Relaxed structures: Fm-3m CaTe(100) on Pnma GeSe(100)

5 cells of CaTe(100) on 6 of GeSe(100), with [011] along [001]; the film is strained by +1.7% and +1.0% in the plane and −0.2% along its normal. The learned potential PET-MAD placed the film on the substrate, for up to three pairs of terminations. DFT then relaxed up to 6 Å on each side of the interface, with the rest of the substrate held and the rest of the film rigid, and the same atoms of each slab alone.

The interface (30 Ca, 60 Ge, 60 Se and 30 Te atoms), relaxed in r2SCAN+rVV10:
180
Lattice="0 4.5711 0 -22.7126 0 0 0 0 57.6" pbc="T T F"
Ge -19.879 2.819 6.908
Ge -16.094 2.819 6.908
Ge -12.308 2.819 6.908
Ge -8.523 2.819 6.908
Ge -4.737 2.819 6.908
Ge -0.952 2.819 6.908
Se -21.769 4.536 7.12
Se -17.984 4.536 7.12
Se -14.198 4.536 7.12
Se -10.413 4.536 7.12
Se -6.628 4.536 7.12
Se -2.842 4.536 7.12
Se -19.875 2.262 9.381
Se -16.09 2.262 9.381
Se -12.305 2.262 9.381
Se -8.519 2.262 9.381
Se -4.734 2.262 9.381
Se -0.948 2.262 9.381
Ge -21.769 0.552 9.596
Ge -17.983 0.552 9.596
Ge -14.198 0.552 9.596
Ge -10.412 0.552 9.596
Ge -6.627 0.552 9.596
Ge -2.841 0.552 9.596
Ge -19.873 4.04 12.424
Ge -16.088 4.04 12.424
Ge -12.303 4.04 12.424
Ge -8.517 4.04 12.424
Ge -4.732 4.04 12.424
Ge -0.946 4.04 12.424
Se -21.766 2.337 12.692
Se -17.981 2.337 12.692
Se -14.195 2.337 12.692
Se -10.41 2.337 12.692
Se -6.624 2.337 12.692
Se -2.839 2.337 12.692
Se -19.873 0.052 14.92
Se -16.088 0.052 14.92
Se -12.303 0.052 14.92
Se -8.517 0.052 14.92
Se -4.732 0.052 14.92
Se -0.946 0.052 14.92
Ge -21.766 1.754 15.188
Ge -17.981 1.754 15.188
Ge -14.195 1.754 15.188
Ge -10.41 1.754 15.188
Ge -6.624 1.754 15.188
Ge -2.839 1.754 15.188
Ge -19.873 2.817 17.876
Ge -16.088 2.817 17.876
Ge -12.303 2.817 17.876
Ge -8.517 2.817 17.876
Ge -4.732 2.817 17.876
Ge -0.946 2.817 17.876
Se -21.766 4.519 18.144
Se -17.981 4.519 18.144
Se -14.195 4.519 18.144
Se -10.41 4.519 18.144
Se -6.624 4.519 18.144
Se -2.839 4.519 18.144
Se -19.873 2.234 20.372
Se -16.088 2.234 20.372
Se -12.303 2.234 20.372
Se -8.517 2.234 20.372
Se -4.732 2.234 20.372
Se -0.946 2.234 20.372
Ge -21.766 0.531 20.64
Ge -17.981 0.531 20.64
Ge -14.195 0.531 20.64
Ge -10.41 0.531 20.64
Ge -6.624 0.531 20.64
Ge -2.839 0.531 20.64
Ge -19.873 4.04 23.328
Ge -16.088 4.04 23.328
Ge -12.303 4.04 23.328
Ge -8.517 4.04 23.328
Ge -4.732 4.04 23.328
Ge -0.946 4.04 23.328
Se -21.766 2.337 23.596
Se -17.981 2.337 23.596
Se -14.195 2.337 23.596
Se -10.41 2.337 23.596
Se -6.624 2.337 23.596
Se -2.839 2.337 23.596
Se -19.873 0.052 25.824
Se -16.088 0.052 25.824
Se -12.303 0.052 25.824
Se -8.517 0.052 25.824
Se -4.732 0.052 25.824
Se -0.946 0.052 25.824
Ge -21.766 1.754 26.092
Ge -17.981 1.754 26.092
Ge -14.195 1.754 26.092
Ge -10.41 1.754 26.092
Ge -6.624 1.754 26.092
Ge -2.839 1.754 26.092
Ge -4.729 2.872 28.86
Ge -0.909 2.877 28.87
Ge -19.817 2.922 28.977
Ge -8.537 2.914 28.952
Ge -12.308 2.955 29.048
Se -21.743 0.038 29.079
Se -6.611 0.031 29.079
Se -2.822 0.008 29.086
Se -17.957 0.077 29.101
Se -14.18 0.089 29.119
Se -10.401 0.072 29.094
Ge -16.056 2.959 29.057
Se -4.698 2.283 31.37
Se -0.951 2.289 31.384
Se -19.904 2.337 31.546
Se -8.453 2.329 31.506
Ge -2.824 0.545 31.562
Ge -21.787 0.553 31.591
Ge -6.575 0.551 31.579
Ge -18.003 0.593 31.7
Ge -10.344 0.583 31.676
Se -16.091 2.374 31.684
Se -12.252 2.369 31.668
Ge -14.171 0.616 31.756
Ca -20.911 2.939 34.746
Ca -7.297 2.953 34.747
Te -18.635 0.617 34.801
Te -14.106 0.593 34.827
Te -9.573 0.627 34.794
Te -5.022 0.672 34.775
Te -0.472 0.666 34.775
Ca -16.371 2.878 34.798
Ca -11.839 2.886 34.789
Ca -2.748 2.987 34.767
Ca -5.022 0.661 37.938
Ca -0.473 0.659 37.94
Te -20.91 2.939 37.921
Te -16.372 2.928 37.946
Te -11.838 2.929 37.942
Te -7.299 2.942 37.92
Te -2.747 2.949 37.924
Ca -18.648 0.649 37.967
Ca -14.104 0.644 37.985
Ca -9.562 0.651 37.961
Te -18.647 0.651 41.104
Te -14.104 0.651 41.104
Te -9.562 0.651 41.104
Te -5.019 0.651 41.104
Te -0.477 0.651 41.104
Ca -20.918 2.937 41.104
Ca -16.375 2.937 41.104
Ca -11.833 2.937 41.104
Ca -7.29 2.937 41.104
Ca -2.748 2.937 41.104
Ca -18.647 0.651 44.276
Ca -14.104 0.651 44.276
Ca -9.562 0.651 44.276
Ca -5.019 0.651 44.276
Ca -0.477 0.651 44.276
Te -20.918 2.937 44.276
Te -16.375 2.937 44.276
Te -11.833 2.937 44.276
Te -7.29 2.937 44.276
Te -2.748 2.937 44.276
Te -18.643 0.653 47.418
Te -14.101 0.653 47.418
Te -9.558 0.653 47.418
Te -5.016 0.653 47.418
Te -0.473 0.653 47.418
Ca -20.91 2.94 47.468
Ca -16.367 2.94 47.468
Ca -11.825 2.94 47.468
Ca -7.282 2.94 47.468
Ca -2.74 2.94 47.468
Ca -18.645 0.648 50.498
Ca -14.103 0.648 50.498
Ca -9.56 0.648 50.498
Ca -5.018 0.648 50.498
Ca -0.475 0.648 50.498
Te -20.92 2.932 50.656
Te -16.377 2.932 50.656
Te -11.834 2.932 50.656
Te -7.292 2.932 50.656
Te -2.749 2.932 50.656

The strained slab of Fm-3m CaTe(100) alone (30 Ca and 30 Te atoms), relaxed in r2SCAN+rVV10:
60
Lattice="0 4.5711 0 -22.7126 0 0 0 0 30.24" pbc="T T F"
Te -18.646 0.655 7.155
Te -14.104 0.654 7.155
Te -9.56 0.654 7.156
Te -5.019 0.654 7.155
Te -0.475 0.655 7.155
Ca -20.914 2.94 7.315
Ca -16.372 2.94 7.316
Ca -11.83 2.939 7.316
Ca -7.287 2.94 7.315
Ca -2.744 2.94 7.316
Ca -18.645 0.656 10.339
Ca -14.103 0.656 10.339
Ca -9.56 0.656 10.339
Ca -5.017 0.656 10.339
Ca -0.475 0.657 10.339
Te -20.918 2.942 10.391
Te -16.376 2.941 10.392
Te -11.834 2.941 10.391
Te -7.291 2.941 10.391
Te -2.748 2.942 10.392
Te -18.647 0.656 13.533
Te -14.105 0.656 13.533
Te -9.562 0.656 13.533
Te -5.019 0.656 13.533
Te -0.477 0.656 13.533
Ca -20.918 2.942 13.533
Ca -16.376 2.942 13.533
Ca -11.833 2.942 13.533
Ca -7.291 2.942 13.533
Ca -2.748 2.942 13.533
Ca -18.647 0.656 16.704
Ca -14.105 0.656 16.704
Ca -9.562 0.656 16.704
Ca -5.019 0.656 16.704
Ca -0.477 0.656 16.704
Te -20.918 2.942 16.704
Te -16.376 2.942 16.704
Te -11.833 2.942 16.704
Te -7.291 2.942 16.704
Te -2.748 2.942 16.704
Te -18.644 0.658 19.847
Te -14.101 0.658 19.847
Te -9.559 0.658 19.847
Te -5.016 0.658 19.847
Te -0.474 0.658 19.847
Ca -20.91 2.946 19.897
Ca -16.368 2.946 19.897
Ca -11.825 2.946 19.897
Ca -7.283 2.946 19.897
Ca -2.74 2.946 19.897
Ca -18.646 0.653 22.927
Ca -14.103 0.653 22.927
Ca -9.56 0.653 22.927
Ca -5.018 0.653 22.927
Ca -0.475 0.653 22.927
Te -20.92 2.937 23.085
Te -16.377 2.937 23.085
Te -11.835 2.937 23.085
Te -7.292 2.937 23.085
Te -2.75 2.937 23.085
